Relaxed structures: Fm-3m Pt(111) on I-42d AgInSe2(101)

12 cells of Pt(111) on 2 of AgInSe2(101), with [2-31] along [11-1]; the film is strained by +1.9% and −0.8% in the plane and −0.6% along its normal. The learned potential PET-MAD placed the film on the substrate, for up to three pairs of terminations. DFT then relaxed up to 6 Å on each side of the interface, with the rest of the substrate held and the rest of the film rigid, and the same atoms of each slab alone.

The interface (Ag20In20Pt72Se40), relaxed in r2SCAN+rVV10:
152
Lattice="-3.0641 6.639 0 -9.1924 -6.639 0 0 0 51.84" pbc="T T F"
Se -8.095 1.218 6.748
Se -1.967 1.218 6.748
Ag -6.25 -0.261 7.453
Ag -3.186 6.378 7.453
Ag -9.507 -4.095 8.175
Ag -6.442 2.544 8.175
Se -10.563 -1.578 8.518
Se -4.435 -1.578 8.518
In -9.094 0.571 9.016
In -2.965 0.571 9.016
Se -7.559 -4.095 9.843
Se -4.495 2.544 9.843
In -6.108 -2.016 10.479
In -3.044 4.623 10.479
Se -7.665 -0.053 11.121
Se -1.537 -0.053 11.121
Ag -9.192 -4.675 11.832
Ag -6.128 1.964 11.832
Se -10.757 -2.661 12.512
Se -4.629 -2.661 12.512
Ag -9.192 -0.648 13.192
Ag -3.064 -0.648 13.192
Se -7.66 -5.259 13.9
Se -4.596 1.38 13.9
In -6.128 -3.261 14.551
In -3.064 3.378 14.551
Se -7.628 -1.247 15.23
Se -4.564 5.392 15.23
In -9.192 -5.873 15.91
In -6.128 0.766 15.91
Se -7.66 2.764 16.561
Se -1.532 2.764 16.561
Ag -9.192 -1.846 17.269
Ag -3.064 -1.846 17.269
Se -10.757 0.167 17.949
Se -4.629 0.167 17.949
Ag -9.192 2.18 18.628
Ag -3.064 2.18 18.628
Se -7.66 -2.43 19.337
Se -4.596 4.209 19.337
In -6.128 -0.432 19.987
In -3.064 6.207 19.987
Se -7.628 1.581 20.667
Se -1.5 1.581 20.667
In -9.192 -3.045 21.346
In -6.128 3.594 21.346
Se -10.725 -1.046 21.997
Se -4.596 -1.046 21.997
Ag -9.192 0.982 22.706
Ag -3.064 0.982 22.706
Se -7.693 -3.644 23.385
Se -4.629 2.995 23.385
Ag -6.128 -1.63 24.065
Ag -3.064 5.009 24.065
Se -7.66 0.398 24.773
Se -1.532 0.398 24.773
In -9.192 -4.243 25.424
In -6.128 2.396 25.424
Se -10.692 -2.229 26.103
Se -4.564 -2.229 26.103
In -9.192 -0.216 26.783
In -3.064 -0.216 26.783
Se -7.66 -4.857 27.434
Se -4.596 1.782 27.434
Ag -6.295 -2.704 28.071
Ag -3.323 4.047 28.066
Se -7.911 -0.879 28.935
Se -1.862 -0.802 29.039
Ag -6.308 1.059 29.232
Ag -9.201 -5.73 29.344
Se -10.54 -3.396 29.665
Se -7.436 3.478 29.802
In -9.465 -1.6 31.201
Se -4.579 1.158 31.241
Se -10.385 0.9 31.264
In -3.501 -1.309 31.459
In -7.843 1.639 31.574
In -1.856 1.728 31.677
Se -3.688 4.478 32.04
Se -6.625 -1.703 32.078
Pt -7.56 -0.157 33.705
Pt -10.131 0.843 33.731
Pt -5.142 1.373 33.672
Pt -5.45 4.111 33.689
Pt -9.751 -1.903 33.812
Pt -2.579 0.263 33.802
Pt -9.53 -4.656 33.87
Pt -7.274 -3.119 33.884
Pt -4.883 -1.343 33.851
Pt -2.857 3.079 33.876
Pt -3.108 5.878 33.897
Pt -7.739 2.577 33.971
Pt -7.877 -4.433 36.117
Pt -8.144 -1.676 36.115
Pt -3.327 -1.137 36.08
Pt -10.71 -0.567 36.115
Pt -5.861 0.003 36.084
Pt -8.42 1.034 36.064
Pt -3.532 1.628 36.103
Pt -6.047 2.749 36.059
Pt -3.825 4.409 36.15
Pt -10.449 -3.338 36.158
Pt -5.599 -2.787 36.169
Pt -0.999 0.529 36.158
Pt -9.066 -0.384 38.344
Pt -4.229 0.169 38.348
Pt -6.78 1.286 38.332
Pt -8.562 -5.911 38.369
Pt -6.256 -4.272 38.365
Pt -8.801 -3.156 38.37
Pt -3.952 -2.602 38.35
Pt -6.511 -1.48 38.374
Pt -1.685 -0.938 38.366
Pt -1.935 1.828 38.381
Pt -4.478 2.929 38.356
Pt -2.174 4.606 38.38
Pt -9.482 -4.629 40.59
Pt -7.184 -2.969 40.59
Pt -9.737 -1.863 40.59
Pt -4.885 -1.309 40.59
Pt -7.439 -0.203 40.59
Pt -2.587 0.35 40.59
Pt -9.992 0.904 40.59
Pt -5.141 1.457 40.59
Pt -7.694 2.563 40.59
Pt -2.843 3.117 40.59
Pt -5.396 4.223 40.59
Pt -3.098 5.883 40.59
Pt -7.869 -4.436 42.823
Pt -10.423 -3.33 42.823
Pt -5.571 -2.777 42.823
Pt -8.125 -1.67 42.823
Pt -3.273 -1.117 42.823
Pt -10.678 -0.564 42.823
Pt -5.827 -0.011 42.823
Pt -0.975 0.543 42.823
Pt -8.38 1.096 42.823
Pt -3.528 1.649 42.823
Pt -6.082 2.756 42.823
Pt -3.784 4.415 42.823
Pt -8.555 -5.902 45.096
Pt -6.257 -4.242 45.096
Pt -8.811 -3.136 45.096
Pt -3.959 -2.583 45.096
Pt -6.513 -1.476 45.096
Pt -1.661 -0.923 45.096
Pt -9.066 -0.37 45.096
Pt -4.215 0.183 45.096
Pt -6.768 1.29 45.096
Pt -1.916 1.843 45.096
Pt -4.47 2.95 45.096
Pt -2.172 4.609 45.096

The strained slab of Fm-3m Pt(111) alone (Pt72), relaxed in r2SCAN+rVV10:
72
Lattice="-3.0641 6.639 0 -9.1924 -6.639 0 0 0 25.6" pbc="T T F"
Pt -9.506 -4.636 7.218
Pt -7.208 -2.977 7.218
Pt -9.761 -1.87 7.218
Pt -4.91 -1.317 7.218
Pt -7.463 -0.21 7.218
Pt -2.611 0.343 7.218
Pt -10.017 0.896 7.218
Pt -5.165 1.449 7.218
Pt -7.718 2.556 7.217
Pt -2.867 3.108 7.218
Pt -5.42 4.216 7.218
Pt -3.122 5.875 7.218
Pt -7.906 -4.447 9.48
Pt -10.459 -3.34 9.48
Pt -5.607 -2.787 9.48
Pt -8.161 -1.68 9.48
Pt -3.309 -1.127 9.48
Pt -10.714 -0.574 9.48
Pt -5.863 -0.021 9.48
Pt -1.011 0.533 9.48
Pt -8.416 1.086 9.48
Pt -3.565 1.639 9.48
Pt -6.118 2.746 9.48
Pt -3.82 4.405 9.48
Pt -8.586 -5.92 11.7
Pt -6.288 -4.261 11.7
Pt -8.842 -3.154 11.7
Pt -3.99 -2.601 11.7
Pt -6.544 -1.494 11.7
Pt -1.692 -0.941 11.7
Pt -9.097 -0.388 11.7
Pt -4.246 0.166 11.7
Pt -6.799 1.272 11.7
Pt -1.947 1.825 11.7
Pt -4.501 2.932 11.7
Pt -2.203 4.591 11.7
Pt -9.52 -4.62 13.916
Pt -7.222 -2.96 13.916
Pt -9.775 -1.854 13.916
Pt -4.924 -1.301 13.916
Pt -7.477 -0.194 13.916
Pt -2.626 0.359 13.916
Pt -10.03 0.912 13.916
Pt -5.179 1.466 13.916
Pt -7.732 2.572 13.916
Pt -2.881 3.125 13.916
Pt -5.434 4.232 13.916
Pt -3.136 5.892 13.916
Pt -7.907 -4.428 16.149
Pt -10.461 -3.321 16.149
Pt -5.609 -2.768 16.149
Pt -8.163 -1.661 16.149
Pt -3.311 -1.108 16.149
Pt -10.716 -0.555 16.149
Pt -5.865 -0.002 16.149
Pt -1.013 0.552 16.149
Pt -8.418 1.105 16.149
Pt -3.567 1.658 16.149
Pt -6.12 2.764 16.149
Pt -3.822 4.424 16.149
Pt -8.594 -5.893 18.422
Pt -6.295 -4.234 18.422
Pt -8.849 -3.127 18.422
Pt -3.997 -2.574 18.422
Pt -6.551 -1.467 18.422
Pt -1.699 -0.914 18.422
Pt -9.104 -0.361 18.422
Pt -4.253 0.192 18.422
Pt -6.806 1.299 18.422
Pt -1.955 1.852 18.422
Pt -4.508 2.959 18.422
Pt -2.21 4.618 18.422

The interface (Ag20In20Pt72Se40), relaxed in r2SCAN+rVV10:
152
Lattice="-3.0641 6.639 0 -9.1924 -6.639 0 0 0 53.76" pbc="T T F"
Se -10.577 -1.464 7.446
Se -4.449 -1.464 7.446
Se -7.699 -3.959 8.357
Se -4.635 2.68 8.357
In -9.591 0.447 8.734
In -3.463 0.447 8.734
In -6.147 -2.094 9.257
In -3.083 4.545 9.257
Se -7.48 0.036 10.107
Se -1.351 0.036 10.107
Ag -8.964 -4.461 10.59
Ag -5.9 2.178 10.59
Se -10.789 -2.676 11.341
Se -4.661 -2.676 11.341
Ag -9.208 -0.668 11.985
Ag -3.079 -0.668 11.985
Se -7.66 -5.259 12.742
Se -4.596 1.38 12.742
In -6.128 -3.261 13.393
In -3.064 3.378 13.393
Se -7.628 -1.247 14.072
Se -4.564 5.392 14.072
In -9.192 -5.873 14.752
In -6.128 0.766 14.752
Se -7.66 2.764 15.402
Se -1.532 2.764 15.402
Ag -9.192 -1.846 16.111
Ag -3.064 -1.846 16.111
Se -10.757 0.167 16.79
Se -4.629 0.167 16.79
Ag -9.192 2.18 17.47
Ag -3.064 2.18 17.47
Se -7.66 -2.43 18.178
Se -4.596 4.209 18.178
In -6.128 -0.432 18.829
In -3.064 6.207 18.829
Se -7.628 1.581 19.509
Se -1.5 1.581 19.509
In -9.192 -3.045 20.188
In -6.128 3.594 20.188
Se -10.725 -1.046 20.839
Se -4.596 -1.046 20.839
Ag -9.192 0.982 21.547
Ag -3.064 0.982 21.547
Se -7.693 -3.644 22.227
Se -4.629 2.995 22.227
Ag -6.128 -1.63 22.906
Ag -3.064 5.009 22.906
Se -7.66 0.398 23.615
Se -1.532 0.398 23.615
In -9.192 -4.243 24.265
In -6.128 2.396 24.265
Se -10.692 -2.229 24.945
Se -4.564 -2.229 24.945
In -9.192 -0.216 25.625
In -3.064 -0.216 25.625
Se -7.66 -4.857 26.275
Se -4.596 1.782 26.275
Ag -6.128 -2.828 26.984
Ag -3.064 3.811 26.984
Se -7.693 -0.815 27.663
Se -1.565 -0.815 27.663
Ag -9.192 -5.441 28.343
Ag -6.128 1.198 28.343
Se -10.661 -3.388 28.959
Se -7.74 3.162 29.108
In -3.176 -1.41 29.621
In -9.194 -1.374 29.703
Se -4.565 0.653 30.394
Se -10.803 0.56 30.47
In -6.293 -3.989 31.106
In -2.836 2.621 31.121
Se -4.46 4.684 31.424
Se -7.706 -1.924 31.777
Ag -5.46 -0.12 32.725
Ag -9.956 -2.899 32.828
Ag -11.634 -0.4 32.769
Ag -5.746 3.094 32.882
Se -2.255 0.792 33.232
Se -8.122 1.424 33.242
Pt -5.974 -3.831 35.035
Pt -3.897 0.52 35.004
Pt -1.55 2.205 35.038
Pt -8.216 -5.508 35.097
Pt -8.456 -2.78 35.117
Pt -3.663 -2.21 35.113
Pt -11.048 -1.686 35.089
Pt -6.217 -1.135 35.119
Pt -1.29 -0.604 35.062
Pt -8.829 -0.109 35.063
Pt -6.39 1.65 35.063
Pt -4.095 3.342 35.121
Pt -6.843 -2.6 37.35
Pt -4.566 -0.878 37.338
Pt -4.871 1.853 37.316
Pt -9.181 -4.236 37.362
Pt -9.399 -1.439 37.357
Pt -11.983 -0.369 37.37
Pt -7.149 0.194 37.356
Pt -2.294 0.76 37.359
Pt -9.697 1.307 37.373
Pt -7.377 2.971 37.367
Pt -2.509 3.506 37.358
Pt -5.068 4.638 37.368
Pt -7.538 -4.031 39.604
Pt -10.099 -2.93 39.58
Pt -5.245 -2.367 39.586
Pt -7.789 -1.273 39.603
Pt -2.948 -0.718 39.594
Pt -10.342 -0.173 39.6
Pt -5.495 0.4 39.579
Pt -0.647 0.946 39.598
Pt -8.047 1.495 39.588
Pt -3.213 2.046 39.587
Pt -5.753 3.16 39.595
Pt -3.457 4.812 39.599
Pt -8.209 -5.517 41.816
Pt -5.911 -3.857 41.816
Pt -8.465 -2.75 41.816
Pt -3.613 -2.197 41.816
Pt -11.018 -1.644 41.816
Pt -6.167 -1.091 41.816
Pt -1.315 -0.537 41.816
Pt -8.72 0.016 41.816
Pt -3.869 0.569 41.816
Pt -6.422 1.676 41.816
Pt -1.57 2.229 41.816
Pt -4.124 3.335 41.816
Pt -9.15 -4.218 44.049
Pt -6.852 -2.558 44.049
Pt -9.406 -1.452 44.049
Pt -4.554 -0.898 44.049
Pt -11.959 -0.345 44.049
Pt -7.108 0.208 44.049
Pt -2.256 0.761 44.049
Pt -9.661 1.315 44.049
Pt -4.81 1.868 44.049
Pt -7.363 2.974 44.049
Pt -2.511 3.528 44.049
Pt -5.065 4.634 44.049
Pt -7.539 -4.024 46.322
Pt -10.092 -2.917 46.322
Pt -5.24 -2.364 46.322
Pt -7.794 -1.258 46.322
Pt -2.942 -0.704 46.322
Pt -10.347 -0.151 46.322
Pt -5.496 0.402 46.322
Pt -0.644 0.955 46.322
Pt -8.049 1.509 46.322
Pt -3.198 2.062 46.322
Pt -5.751 3.168 46.322
Pt -3.453 4.828 46.322
